Relaxed point defects in CoPt (P4/mmm)

Each is one defect in a periodic cell, named by the atoms that it adds and removes. Nearby atoms may have rearranged, and its site needn't be the most stable one. Unless it was free, the lattice is the bulk crystal's, which may come from another functional.

One Pt vacancy (Co32Pt31, net moment 78.3 μB), relaxed in r2SCAN:
63
Lattice="-5.3508 -5.3508 7.4632 -5.3508 5.3508 7.4632 -21.4032 0 14.9264" pbc="T T T"
Pt -1.338 -1.338 1.866
Co -5.344 -0.006 3.732
Co -2.682 -0.006 3.732
Pt -6.689 -1.338 5.597
Pt -4.013 1.338 5.597
Co -8.033 -2.669 7.463
Co -8.033 0.006 7.456
Co -5.357 0.006 7.463
Co -5.357 2.669 7.463
Pt -9.364 -4.013 9.329
Pt -12.039 -1.338 9.329
Pt -9.364 -1.334 9.329
Pt -6.688 -1.338 9.329
Pt -12.036 1.338 9.329
Pt -9.364 1.338 9.329
Pt -6.692 1.338 9.329
Pt -9.364 4.01 9.329
Co -10.695 -2.669 11.195
Co -8.033 -2.669 11.195
Co -13.371 0.006 11.195
Co -10.695 0.006 11.202
Co -8.033 0.006 11.202
Co -13.371 2.669 11.195
Co -10.695 2.669 11.202
Co -8.033 2.669 11.202
Pt -12.047 -4.013 13.036
Pt -14.715 -1.345 13.036
Pt -17.39 -1.338 13.061
Pt -12.039 -1.338 13.061
Pt -17.397 1.338 13.085
Pt -14.715 1.338 13.061
Pt -12.032 1.338 13.085
Co -16.046 -5.344 14.919
Co -18.722 -2.682 14.926
Co -16.046 -2.682 14.919
Co -13.383 -2.682 14.919
Co -16.046 -0.006 14.926
Co -13.383 -0.006 14.926
Co -16.046 2.682 14.926
Co -21.385 0.018 14.977
Co -18.746 0.018 14.977
Co -18.746 2.658 14.977
Pt -20.066 -4.013 16.792
Pt -20.066 -1.28 16.792
Pt -17.39 -1.338 16.792
Pt -22.684 1.338 16.792
Pt -17.447 1.338 16.792
Pt -20.066 3.956 16.792
Co -21.385 0.018 18.608
Co -18.746 0.018 18.608
Co -21.385 2.658 18.608
Co -18.746 2.658 18.608
Co -21.409 -5.344 18.658
Co -21.409 -2.682 18.658
Pt -25.416 -1.345 20.548
Pt -22.741 -1.338 20.524
Pt -20.066 -1.33 20.5
Pt -22.734 1.338 20.5
Pt -20.066 1.338 20.497
Pt -25.416 4.02 20.548
Pt -25.416 -4.013 20.551
Co -26.736 -2.693 22.44
Co -24.072 0.006 22.389
